Relaxed structures from a DFT study of S on Sn's site in free-standing monolayer 1T-SnS2

They can include metastable forms and reference structures, such as a clean host or a free molecule. Learned potentials proposed many of the starting structures, and made any amorphous part.

A slab (S73Sn35), relaxed in HSE06:
108
Lattice="21.9573 0 0 -10.9787 19.0156 0 0 0 19" pbc="T T F"
S 1.942 1.121 7.925
S 20.027 1.121 7.931
S 10.985 16.785 7.931
S 5.594 1.086 8.018
S 16.373 1.088 8.02
S 0.003 4.212 8.022
S 3.738 4.301 8.019
S 18.226 4.302 8.022
S 9.128 13.636 8.019
S 12.839 13.633 8.02
S -7.329 16.912 8.021
S 7.34 16.915 8.022
S 9.179 1.06 8.139
S 12.787 1.06 8.138
S 7.361 4.25 8.116
S 14.603 4.251 8.117
S -1.828 7.407 8.13
S 1.836 7.407 8.128
S 5.507 7.419 8.139
S 16.458 7.419 8.141
S 7.311 10.544 8.138
S 10.983 10.521 8.116
S 14.655 10.544 8.141
S -5.478 13.729 8.129
S 5.487 13.73 8.124
S -3.645 16.902 8.127
S 3.655 16.902 8.124
S 10.982 4.234 8.151
S 9.157 7.393 8.15
S 12.807 7.394 8.151
S -3.652 10.568 8.174
S 0.004 10.571 8.178
S 3.66 10.568 8.17
S -1.822 13.733 8.178
S 1.829 13.733 8.176
S 0.004 16.901 8.17
Sn 3.654 0.087 9.324
Sn 18.311 0.089 9.328
Sn 1.902 3.12 9.325
Sn 20.059 3.122 9.329
Sn 9.233 15.814 9.327
Sn 12.734 15.811 9.327
Sn 5.513 3.183 9.505
Sn 16.448 3.184 9.508
Sn 0.005 6.301 9.535
Sn 7.337 12.679 9.55
Sn 10.982 12.652 9.507
Sn -5.519 15.869 9.534
Sn 5.528 15.869 9.531
Sn 7.317 0.015 9.552
Sn 10.983 0.006 9.606
Sn 14.648 0.015 9.55
Sn 9.157 3.171 9.593
Sn 12.805 3.172 9.593
Sn 3.672 6.329 9.552
Sn 7.325 6.345 9.593
Sn 10.982 6.341 9.611
Sn 14.639 6.346 9.594
Sn 18.294 6.33 9.555
Sn -5.488 9.508 9.61
Sn -1.822 9.5 9.617
Sn 1.831 9.5 9.615
Sn 5.496 9.509 9.606
Sn 9.149 9.504 9.592
Sn 12.815 9.505 9.594
Sn -3.662 12.687 9.617
Sn 0.005 12.679 9.639
Sn 3.671 12.687 9.612
Sn 14.629 12.678 9.553
Sn -1.835 15.851 9.615
Sn 1.844 15.851 9.612
S 0.004 0.002 10.002
S 3.667 2.116 10.892
S 18.298 2.117 10.896
S -1.801 5.151 10.923
S 1.811 5.151 10.921
S 10.983 14.789 10.895
S -7.418 14.88 10.922
S 7.426 14.88 10.919
S -5.612 18.008 10.92
S 5.62 18.007 10.92
S 0.007 1.878 10.955
S 7.304 2.119 11.008
S 14.659 2.118 11.008
S 5.487 5.266 11.008
S 16.477 5.266 11.01
S -3.649 8.42 11.048
S 0.005 8.4 11.039
S 3.657 8.421 11.045
S -5.511 11.646 11.047
S 5.519 11.647 11.043
S 9.164 11.637 11.007
S 12.799 11.637 11.009
S -3.702 14.82 11.039
S 3.711 14.819 11.035
S -1.858 17.972 11.044
S 1.867 17.972 11.043
S -9.349 18.082 10.954
S 9.36 18.081 10.958
S 10.982 2.117 11.055
S 9.148 5.282 11.052
S 12.817 5.281 11.052
S 7.324 8.453 11.055
S 10.982 8.459 11.051
S 14.64 8.452 11.057
S -1.834 11.618 11.075
S 1.844 11.618 11.072
S 0.005 14.803 11.072

A slab (S73Sn35), relaxed in HSE06:
108
Lattice="21.9573 0 0 -10.9787 19.0156 0 0 0 19" pbc="T T F"
S 10.979 4.214 7.933
S 9.139 7.4 7.931
S 12.819 7.4 7.933
S 1.623 0.937 8.036
S 20.334 0.937 8.037
S 9.118 1.042 7.968
S 12.84 1.042 7.968
S 7.273 4.198 7.967
S 14.685 4.199 7.969
S -1.817 7.387 8.011
S 1.816 7.387 8.009
S 5.461 7.375 7.965
S 16.496 7.375 7.969
S -3.654 10.568 7.971
S -0.001 10.562 7.981
S 3.653 10.568 7.968
S 7.322 10.598 7.965
S 10.979 10.617 7.966
S 14.636 10.598 7.968
S -5.489 13.749 8.01
S -1.832 13.735 7.981
S 1.831 13.735 7.98
S 5.489 13.749 8.007
S -3.673 16.895 8.009
S 0 16.896 7.97
S 3.673 16.896 8.008
S 10.979 17.142 8.035
S 5.364 1.01 8.082
S 16.593 1.01 8.083
S 3.556 4.142 8.082
S 18.401 4.142 8.084
S 0 4.235 8.109
S 9.17 13.864 8.081
S 12.787 13.865 8.082
S -7.312 16.898 8.107
S 7.312 16.898 8.107
S 0.001 -0.001 8.99
Sn 9.139 3.166 9.392
Sn 12.819 3.166 9.393
Sn 7.311 6.331 9.39
Sn 10.979 6.338 9.365
Sn 14.646 6.331 9.393
Sn -5.486 9.51 9.412
Sn -1.833 9.514 9.437
Sn 1.832 9.514 9.435
Sn 5.486 9.51 9.408
Sn 9.152 9.518 9.39
Sn 12.806 9.518 9.391
Sn -3.656 12.672 9.436
Sn 0 12.677 9.427
Sn 3.656 12.672 9.434
Sn -1.824 15.846 9.436
Sn 1.824 15.846 9.435
Sn 0 19.012 9.411
Sn 5.454 3.149 9.469
Sn 16.504 3.149 9.471
Sn -3.645 6.34 9.461
Sn 3.645 6.34 9.459
Sn 0 6.365 9.508
Sn -7.311 12.689 9.459
Sn 7.31 12.688 9.457
Sn 10.979 12.717 9.469
Sn -5.467 15.834 9.506
Sn 5.467 15.834 9.505
Sn -3.667 19.002 9.46
Sn 3.667 19.002 9.46
Sn -1.749 3.204 9.674
Sn 1.75 3.206 9.674
Sn -9.079 15.899 9.671
Sn 9.077 15.897 9.672
Sn -7.332 18.929 9.67
Sn 7.332 18.928 9.671
S 10.979 2.121 10.838
S 9.153 5.285 10.827
S 12.804 5.285 10.828
S 7.325 8.448 10.836
S 10.978 8.446 10.826
S 14.631 8.448 10.839
S 7.326 2.118 10.879
S 14.631 2.117 10.88
S 5.497 5.287 10.878
S 16.46 5.286 10.881
S -3.674 8.471 10.882
S 0 8.492 10.909
S 3.675 8.471 10.879
S -5.481 11.598 10.881
S -1.827 11.623 10.883
S 1.828 11.623 10.881
S 5.48 11.598 10.878
S 9.149 11.611 10.877
S 12.808 11.612 10.879
S -3.626 14.771 10.908
S 0 14.787 10.882
S 3.625 14.77 10.907
S -1.806 17.963 10.88
S 1.806 17.962 10.88
S 3.642 2.103 10.977
S 18.316 2.102 10.978
S -1.855 5.378 10.99
S 1.856 5.38 10.989
S -7.25 14.72 10.988
S 7.248 14.718 10.987
S 10.978 14.809 10.976
S -5.395 17.934 10.987
S 5.395 17.934 10.987
S 0.001 2.231 11.069
S -9.047 17.899 11.067
S 9.047 17.898 11.067

A slab (S73Sn35, charge -1, net moment 1 μB), relaxed in HSE06:
108
Lattice="21.9573 0 0 -10.9787 19.0156 0 0 0 19" pbc="T T F"
S 9.117 1.053 7.934
S 12.841 1.053 7.934
S 10.979 4.215 7.93
S 9.139 7.384 7.942
S 12.819 7.384 7.942
S -3.66 10.571 7.936
S 0 10.573 7.942
S 3.66 10.571 7.936
S 7.315 10.555 7.947
S 14.642 10.555 7.947
S -5.491 13.74 7.937
S -1.832 13.743 7.92
S 1.832 13.743 7.92
S 5.491 13.74 7.937
S 10.979 16.668 7.869
S -3.677 16.908 7.944
S 0 16.907 7.915
S 3.677 16.908 7.944
S 5.362 1.038 8.04
S 16.595 1.038 8.041
S 1.62 1.12 8.025
S 20.336 1.119 8.026
S 7.275 4.206 7.965
S 14.683 4.206 7.966
S -1.821 7.412 7.997
S 1.821 7.412 7.997
S 5.467 7.378 7.964
S 16.49 7.378 7.964
S 10.979 10.564 7.954
S 9.14 13.735 7.988
S 12.817 13.735 7.988
S -7.316 16.93 7.99
S 7.315 16.93 7.99
S 3.58 4.191 8.072
S 18.377 4.191 8.072
S 0 4.299 8.105
S 0 0.235 8.971
Sn 9.135 3.163 9.38
Sn 12.822 3.163 9.381
Sn 7.311 6.33 9.401
Sn 10.979 6.331 9.378
Sn 14.646 6.33 9.401
Sn -5.494 9.517 9.395
Sn -1.838 9.534 9.404
Sn 1.838 9.534 9.403
Sn 5.494 9.517 9.395
Sn 9.152 9.509 9.395
Sn 12.805 9.509 9.395
Sn -3.671 12.69 9.376
Sn 0 12.694 9.37
Sn 3.671 12.69 9.376
Sn 7.332 12.686 9.407
Sn 10.979 12.7 9.421
Sn 14.625 12.686 9.407
Sn -5.514 15.839 9.412
Sn 5.514 15.839 9.412
Sn -1.837 15.854 9.371
Sn 1.837 15.854 9.371
Sn -3.684 19.004 9.407
Sn 0 19.012 9.367
Sn 3.684 19.004 9.408
Sn 5.447 3.157 9.462
Sn 16.51 3.157 9.463
Sn -3.652 6.358 9.452
Sn 0 6.391 9.502
Sn 3.652 6.358 9.452
Sn -9.184 15.906 9.463
Sn 9.184 15.906 9.463
Sn -7.361 18.935 9.596
Sn 7.36 18.935 9.597
Sn -1.757 3.229 9.656
Sn 1.757 3.229 9.656
S 10.979 2.106 10.816
S 9.154 5.269 10.833
S 12.803 5.269 10.833
S 7.322 8.443 10.843
S 10.979 8.428 10.837
S 14.635 8.443 10.843
S -5.487 11.622 10.838
S 5.486 11.622 10.838
S -1.831 11.651 10.831
S 1.831 11.651 10.831
S -3.647 14.789 10.832
S 0 14.803 10.817
S 3.647 14.789 10.832
S -1.814 17.961 10.826
S 1.814 17.961 10.826
S 7.326 2.105 10.855
S 14.631 2.105 10.855
S 5.502 5.292 10.884
S 16.455 5.292 10.884
S -3.677 8.499 10.865
S 0 8.526 10.886
S 3.677 8.499 10.864
S 9.151 11.593 10.859
S 12.806 11.593 10.859
S -7.303 14.758 10.862
S 7.303 14.758 10.862
S 10.979 14.757 10.909
S -9.089 17.889 10.934
S -5.419 17.93 10.911
S 5.418 17.929 10.912
S 9.089 17.888 10.935
S 3.657 2.101 10.955
S 18.301 2.101 10.956
S -1.87 5.412 10.979
S 1.87 5.412 10.979
S 0 2.377 11.131

A slab (S73Sn35, charge -1, net moment 1 μB), relaxed in HSE06:
108
Lattice="21.9573 0 0 -10.9787 19.0156 0 0 0 19" pbc="T T F"
S 9.105 1.049 7.949
S 10.978 4.216 7.924
S 9.15 7.404 7.925
S 12.807 7.405 7.924
S -3.655 10.553 7.944
S 3.658 10.554 7.948
S -1.826 13.737 7.948
S 0.002 16.889 7.94
S 1.621 0.944 8.047
S 20.335 0.943 8.047
S 12.854 1.047 7.95
S 7.272 4.187 7.959
S 14.688 4.186 7.959
S -1.822 7.381 7.997
S 1.822 7.381 7.998
S 5.452 7.376 7.956
S 16.506 7.374 7.953
S 0 10.558 7.955
S 7.324 10.599 7.957
S 10.979 10.608 7.96
S 14.631 10.598 7.953
S 1.827 13.738 7.951
S -5.503 13.754 7.989
S 5.503 13.754 7.995
S -3.679 16.899 7.987
S 3.678 16.899 7.992
S 10.978 17.146 8.048
S 5.38 1.015 8.071
S 16.577 1.016 8.075
S 3.556 4.14 8.081
S 18.399 4.14 8.081
S 0.001 4.22 8.107
S 9.161 13.872 8.079
S 12.795 13.87 8.075
S -7.319 16.891 8.101
S 7.32 16.889 8.106
S -0.001 0.007 9.004
Sn 10.979 -0.001 9.389
Sn 9.139 3.167 9.384
Sn 12.818 3.167 9.385
Sn 7.313 6.33 9.387
Sn 10.979 6.338 9.361
Sn 14.644 6.329 9.386
Sn -5.488 9.508 9.393
Sn -1.833 9.512 9.413
Sn 1.833 9.512 9.415
Sn 5.487 9.508 9.397
Sn 9.152 9.517 9.387
Sn 12.805 9.517 9.385
Sn -7.314 12.689 9.445
Sn -3.658 12.672 9.407
Sn -0.001 12.678 9.394
Sn 3.657 12.672 9.412
Sn -1.825 15.848 9.405
Sn 1.824 15.848 9.408
Sn -3.667 19.007 9.442
Sn 3.666 19.007 9.446
Sn 5.458 3.148 9.466
Sn 16.499 3.148 9.467
Sn -3.648 6.337 9.451
Sn 3.648 6.338 9.453
Sn 0 6.363 9.5
Sn 7.313 12.688 9.451
Sn 10.979 12.717 9.467
Sn -5.47 15.835 9.489
Sn 5.468 15.835 9.495
Sn -1.753 3.202 9.676
Sn 1.753 3.204 9.676
Sn -9.081 15.9 9.676
Sn 9.079 15.898 9.68
Sn -7.333 18.931 9.672
Sn 7.333 18.931 9.676
S 10.977 2.129 10.83
S 9.165 5.28 10.826
S 12.791 5.282 10.826
S 10.98 8.445 10.825
S 7.323 8.459 10.834
S 14.633 8.459 10.831
S 7.331 2.114 10.875
S 14.628 2.115 10.877
S 5.486 5.285 10.879
S 16.471 5.284 10.879
S -3.673 8.473 10.865
S -0.002 8.506 10.894
S 3.673 8.472 10.868
S -5.485 11.597 10.861
S -1.819 11.623 10.854
S 1.816 11.623 10.857
S 5.484 11.596 10.866
S 9.136 11.607 10.878
S 12.822 11.605 10.876
S -3.622 14.778 10.884
S -0.001 14.785 10.851
S 3.618 14.778 10.889
S -1.814 17.957 10.859
S 1.812 17.956 10.861
S 3.647 2.115 10.982
S 18.307 2.116 10.984
S -1.863 5.379 10.986
S 1.862 5.378 10.987
S -7.245 14.718 10.98
S 7.244 14.717 10.986
S 10.978 14.816 10.985
S -5.386 17.931 10.976
S 5.385 17.932 10.981
S 0.001 2.226 11.07
S -9.058 17.9 11.075
S 9.059 17.899 11.076

A slab (S73Sn35), relaxed in HSE06:
108
Lattice="21.9573 0 0 -10.9787 19.0156 0 0 0 19" pbc="T T F"
S 9.881 15.332 7.684
S 9.375 13.381 7.928
S 1.639 1.144 8.131
S 7.354 10.539 8.113
S 3.678 10.581 8.131
S 1.834 13.765 8.142
S 5.517 13.796 8.119
S 5.354 1.002 8.245
S 9.101 1.048 8.189
S 12.807 1.073 8.221
S 20.252 1.202 8.16
S 7.276 4.191 8.194
S 10.971 4.214 8.213
S -1.826 7.419 8.241
S 1.825 7.418 8.203
S 5.479 7.37 8.165
S 9.157 7.363 8.184
S 12.833 7.364 8.246
S 11.068 10.489 8.227
S -3.655 10.57 8.222
S 0.005 10.578 8.179
S -1.829 13.739 8.185
S -3.683 16.891 8.196
S -0.02 16.919 8.17
S 3.622 16.958 8.183
S 16.507 1.108 8.32
S 3.591 4.181 8.261
S 14.645 4.226 8.265
S 18.324 4.207 8.326
S -0.012 4.32 8.284
S 16.478 7.379 8.261
S 14.657 10.545 8.266
S -5.481 13.721 8.262
S -7.375 16.826 8.307
S 7.209 17.106 8.293
S 12.896 13.794 8.364
S -0.05 0.165 8.852
Sn 7.292 12.642 9.534
Sn 10.949 0.007 9.64
Sn 9.112 3.159 9.64
Sn 7.298 6.312 9.626
Sn 1.846 9.523 9.617
Sn 5.49 9.495 9.581
Sn 9.17 9.469 9.616
Sn 0.018 12.686 9.61
Sn 3.666 12.694 9.559
Sn -1.821 15.852 9.632
Sn 1.816 15.87 9.615
Sn 5.44 15.911 9.61
Sn 14.615 0.032 9.704
Sn 5.422 3.144 9.668
Sn 12.793 3.173 9.688
Sn -3.637 6.346 9.716
Sn 3.64 6.339 9.651
Sn 10.971 6.313 9.669
Sn 14.643 6.32 9.715
Sn 0.006 6.372 9.722
Sn 12.832 9.448 9.715
Sn -5.458 9.485 9.696
Sn -1.815 9.515 9.663
Sn -7.257 12.616 9.741
Sn 11.065 12.609 9.704
Sn -3.626 12.668 9.671
Sn -5.443 15.835 9.697
Sn -3.708 19.007 9.65
Sn -1.746 3.199 9.834
Sn 1.722 3.185 9.807
Sn 16.472 3.202 9.753
Sn -7.414 18.945 9.772
Sn 18.243 0.038 9.885
Sn 9.054 16.096 9.882
Sn -8.94 15.75 10.022
S 7.313 8.459 11.046
S 5.51 11.643 11.008
S 9.124 11.614 11.02
S 1.868 11.651 11.045
S 7.35 14.727 10.988
S 3.676 14.784 11.041
S 3.63 2.069 11.148
S 7.283 2.1 11.091
S 10.936 2.105 11.1
S 5.484 5.285 11.095
S 9.119 5.27 11.093
S 12.779 5.274 11.146
S 10.955 8.424 11.127
S -3.643 8.483 11.148
S 0.03 8.512 11.118
S 3.693 8.502 11.065
S -1.788 11.637 11.101
S -3.606 14.782 11.12
S 0.023 14.793 11.069
S 10.928 14.779 11.09
S -9.206 17.888 11.091
S -5.477 17.929 11.142
S -1.848 17.955 11.084
S 1.786 17.956 11.098
S 14.596 2.124 11.165
S 18.273 2.149 11.237
S 16.454 5.31 11.187
S -1.854 5.383 11.2
S 1.878 5.38 11.165
S 14.65 8.439 11.164
S -5.435 11.586 11.161
S 12.825 11.582 11.184
S 5.382 17.939 11.2
S 9.117 18.065 11.191
S -0.003 2.368 11.316
S -7.154 14.67 11.3

A slab (S73Sn35, charge -2), relaxed in HSE06:
108
Lattice="21.9573 0 0 -10.9787 19.0156 0 0 0 19" pbc="T T F"
S 10.98 16.366 7.691
S 9.098 13.634 7.949
S 12.86 13.634 7.949
S -5.475 13.721 7.941
S 5.476 13.721 7.941
S -7.304 16.946 7.938
S 0.001 16.904 7.945
S 7.305 16.946 7.938
S 9.119 1.054 7.972
S 12.84 1.054 7.972
S 7.276 4.207 8.035
S 10.979 4.207 7.99
S 14.683 4.207 8.035
S 5.463 7.37 8.046
S 9.135 7.361 8.006
S 12.824 7.361 8.006
S 16.495 7.37 8.046
S 7.297 10.505 7.987
S 10.979 10.513 7.977
S 14.662 10.505 7.987
S -3.654 10.561 7.999
S 0.001 10.568 8.018
S 3.655 10.561 7.999
S -1.824 13.735 7.957
S 1.826 13.735 7.957
S -3.669 16.909 7.954
S 3.67 16.909 7.954
S 5.368 1.061 8.065
S 16.59 1.061 8.066
S 1.635 1.253 8.092
S 20.321 1.251 8.094
S -1.816 7.422 8.097
S 1.817 7.422 8.097
S 3.601 4.225 8.158
S 18.358 4.225 8.159
S 0 4.343 8.216
S 0 0.321 8.975
Sn 9.229 15.896 9.337
Sn 12.73 15.897 9.337
Sn 9.133 3.155 9.436
Sn 12.826 3.155 9.436
Sn 10.979 6.32 9.444
Sn 9.152 9.499 9.443
Sn 12.807 9.499 9.442
Sn -3.677 12.693 9.408
Sn 0.001 12.696 9.421
Sn 3.678 12.693 9.409
Sn 7.339 12.669 9.418
Sn 10.979 12.689 9.388
Sn 14.62 12.669 9.417
Sn -5.541 15.839 9.389
Sn 5.542 15.839 9.389
Sn -1.845 15.852 9.396
Sn 1.846 15.852 9.396
Sn -3.7 19.001 9.429
Sn 0.001 19.005 9.4
Sn 3.701 19.001 9.43
Sn 5.439 3.158 9.532
Sn 16.52 3.157 9.533
Sn 7.311 6.322 9.479
Sn 14.648 6.322 9.48
Sn -3.655 6.358 9.544
Sn 3.656 6.359 9.544
Sn -1.841 9.536 9.485
Sn 1.842 9.536 9.485
Sn 5.498 9.51 9.461
Sn 16.461 9.51 9.461
Sn 0.001 6.393 9.622
Sn -7.395 18.947 9.574
Sn 7.396 18.946 9.576
Sn -1.752 3.223 9.759
Sn 1.753 3.224 9.759
S -7.337 14.772 10.814
S -3.667 14.798 10.843
S 0 14.812 10.849
S 3.668 14.798 10.843
S 7.338 14.772 10.815
S -1.822 17.956 10.85
S 7.332 2.088 10.902
S 10.979 2.09 10.863
S 14.626 2.088 10.903
S 9.161 5.254 10.901
S 12.797 5.254 10.902
S 7.333 8.439 10.911
S 10.979 8.417 10.891
S 14.626 8.439 10.912
S -3.691 8.517 10.949
S 3.692 8.517 10.949
S -5.498 11.635 10.874
S 5.5 11.635 10.874
S 9.165 11.585 10.876
S 12.793 11.585 10.876
S -1.839 11.668 10.887
S 1.84 11.668 10.887
S 10.979 14.736 10.853
S -9.117 17.849 10.863
S 9.118 17.848 10.863
S -5.446 17.918 10.898
S 5.447 17.918 10.9
S 1.823 17.956 10.85
S 3.689 2.07 11.022
S 18.27 2.07 11.023
S 5.52 5.288 10.973
S 16.438 5.288 10.973
S 0.001 8.545 10.983
S -1.895 5.429 11.081
S 1.896 5.429 11.08
S 0.001 2.522 11.309

A slab (S73Sn35, charge +2), relaxed in rev-vdW-DF2:
108
Lattice="22.0974 0 0 -11.0487 19.1369 0 0 0 19" pbc="T T F"
S 9.954 15.437 7.663
S 9.436 13.476 7.905
S 1.655 1.099 7.978
S 20.384 1.145 8.01
S -0.016 4.313 8.043
S 3.712 4.281 8
S 5.401 0.995 8.143
S 9.171 1.051 8.128
S 7.36 4.23 8.084
S 11.043 4.249 8.143
S 18.345 4.307 8.069
S 9.227 7.428 8.119
S -1.856 7.466 8.129
S 1.85 7.464 8.088
S 5.54 7.45 8.068
S 0.003 10.643 8.135
S 7.41 10.621 8.08
S 3.703 10.65 8.096
S 1.845 13.844 8.131
S 5.549 13.883 8.112
S -0.019 17.012 8.145
S 12.887 1.075 8.163
S 16.62 1.091 8.234
S 14.705 4.265 8.159
S 12.905 7.433 8.183
S 16.557 7.46 8.17
S -3.684 10.635 8.191
S 11.137 10.566 8.194
S 14.741 10.626 8.236
S -5.518 13.797 8.245
S -1.844 13.816 8.172
S -3.71 16.982 8.167
S 3.651 17.049 8.164
S 12.972 13.887 8.331
S -7.412 16.926 8.256
S 7.262 17.187 8.282
S -0.032 0.505 9.137
Sn 1.894 3.312 9.44
Sn 5.52 3.169 9.546
Sn -1.919 3.329 9.47
Sn 3.705 6.415 9.549
Sn 11.021 -0.001 9.63
Sn 9.189 3.182 9.605
Sn 16.516 3.223 9.638
Sn -3.7 6.42 9.621
Sn 0.006 6.443 9.578
Sn 7.367 6.367 9.572
Sn 11.042 6.362 9.644
Sn 9.231 9.535 9.613
Sn -1.827 9.588 9.642
Sn 1.858 9.595 9.593
Sn 5.538 9.566 9.567
Sn 7.338 12.722 9.564
Sn 0.015 12.766 9.632
Sn 3.683 12.771 9.585
Sn 1.819 15.961 9.638
Sn 5.46 15.984 9.639
Sn -3.695 19.117 9.624
Sn 14.677 0.017 9.685
Sn 12.859 3.195 9.653
Sn 14.716 6.374 9.665
Sn 12.911 9.515 9.716
Sn -5.507 9.556 9.692
Sn -3.649 12.745 9.695
Sn 11.133 12.678 9.72
Sn -5.467 15.913 9.711
Sn -1.828 15.943 9.651
Sn -7.372 19.029 9.74
Sn -7.309 12.697 9.761
Sn 18.282 0.002 9.884
Sn 9.12 16.182 9.92
Sn -9.015 15.848 9.993
S 0.003 1.874 10.763
S 3.566 2.152 10.992
S 1.823 5.287 11.03
S 5.488 5.295 11.03
S -9.285 18.067 11.038
S 7.308 2.121 11.074
S 11.008 2.122 11.115
S 18.494 2.234 11.085
S -1.798 5.288 11.067
S 9.166 5.301 11.093
S 12.874 5.304 11.147
S 16.593 5.319 11.126
S -3.641 8.481 11.148
S 0.031 8.507 11.098
S 3.693 8.502 11.061
S 7.35 8.495 11.064
S -1.797 11.685 11.15
S 1.873 11.698 11.094
S 5.538 11.702 11.061
S 9.179 11.684 11.077
S 7.392 14.842 11.07
S 0.018 14.881 11.132
S 3.69 14.873 11.112
S 11.001 14.891 11.15
S -1.859 18.078 11.12
S 1.795 18.078 11.139
S 14.717 2.144 11.152
S 11.023 8.472 11.155
S 14.753 8.475 11.186
S -5.468 11.649 11.213
S 12.904 11.659 11.236
S -3.631 14.876 11.18
S -5.497 18.065 11.175
S 9.213 18.252 11.161
S -7.22 14.801 11.337
S 5.401 18.069 11.254

A slab (S73Sn35, charge +1, net moment 1 μB), relaxed in r2SCAN+rVV10:
108
Lattice="21.931 0 0 -10.9655 18.9928 0 0 0 19" pbc="T T F"
S 9.926 15.351 7.697
S 9.376 13.404 7.92
S 1.64 1.101 8.025
S 9.094 1.046 8.142
S 20.224 1.148 8.056
S 3.627 4.205 8.117
S 7.283 4.192 8.126
S -0.015 4.308 8.122
S 1.836 7.411 8.111
S 5.489 7.378 8.098
S 9.152 7.365 8.143
S 7.359 10.546 8.088
S 0.003 10.566 8.125
S 3.68 10.573 8.089
S 1.835 13.746 8.112
S 5.517 13.783 8.106
S -0.021 16.892 8.136
S 5.354 0.993 8.174
S 12.789 1.07 8.175
S 10.957 4.214 8.168
S 14.612 4.227 8.2
S 18.262 4.229 8.186
S -1.842 7.411 8.154
S 12.811 7.367 8.21
S 16.444 7.383 8.202
S 11.054 10.486 8.208
S 14.633 10.538 8.246
S -3.66 10.556 8.187
S -5.481 13.696 8.242
S -1.832 13.718 8.155
S -3.687 16.861 8.164
S 3.625 16.928 8.16
S 16.489 1.09 8.259
S 12.879 13.769 8.345
S -7.372 16.799 8.265
S 7.213 17.058 8.286
S -0.044 0.329 8.98
Sn 7.288 12.637 9.545
Sn 3.66 12.678 9.55
Sn 10.934 0.003 9.615
Sn 5.442 3.14 9.588
Sn -1.812 3.248 9.635
Sn 1.785 3.235 9.606
Sn 9.108 3.156 9.607
Sn -3.65 6.35 9.649
Sn 3.655 6.347 9.575
Sn 7.299 6.311 9.584
Sn 10.958 6.31 9.647
Sn 0.006 6.381 9.598
Sn -1.813 9.51 9.619
Sn 1.844 9.518 9.569
Sn 5.491 9.492 9.552
Sn 9.16 9.462 9.605
Sn 0.016 12.67 9.59
Sn -1.82 15.828 9.617
Sn 1.808 15.845 9.603
Sn 5.427 15.876 9.619
Sn -3.688 18.978 9.616
Sn 14.58 0.023 9.675
Sn 12.769 3.169 9.655
Sn 16.424 3.196 9.679
Sn 14.616 6.317 9.679
Sn 12.816 9.44 9.711
Sn -5.458 9.475 9.68
Sn -7.251 12.599 9.748
Sn 11.05 12.589 9.709
Sn -3.622 12.65 9.663
Sn -5.436 15.802 9.689
Sn -7.364 18.901 9.732
Sn 18.18 0.018 9.867
Sn 9.057 16.079 9.911
Sn -8.949 15.731 9.991
S 3.58 2.095 11.047
S -0.005 2.178 11.033
S 5.456 5.267 11.041
S 7.295 8.442 11.038
S 3.673 8.464 11.032
S 1.86 11.621 11.037
S 5.497 11.621 11.015
S 9.11 11.602 11.041
S 7.338 14.725 11.028
S -9.211 17.903 11.045
S 7.26 2.099 11.062
S 10.922 2.102 11.089
S 14.591 2.123 11.139
S 18.298 2.18 11.14
S -1.807 5.317 11.106
S 1.835 5.317 11.068
S 9.099 5.261 11.078
S 12.77 5.263 11.133
S 16.456 5.289 11.139
S -3.619 8.441 11.123
S 10.939 8.411 11.131
S 0.032 8.469 11.067
S -1.781 11.607 11.095
S -3.602 14.763 11.128
S 0.019 14.77 11.071
S 3.661 14.761 11.058
S 10.918 14.77 11.124
S -5.468 17.918 11.135
S -1.848 17.936 11.078
S 1.78 17.936 11.095
S 14.641 8.417 11.164
S -5.422 11.563 11.173
S 12.809 11.567 11.206
S 5.366 17.927 11.21
S 9.126 18.097 11.17
S -7.159 14.676 11.303
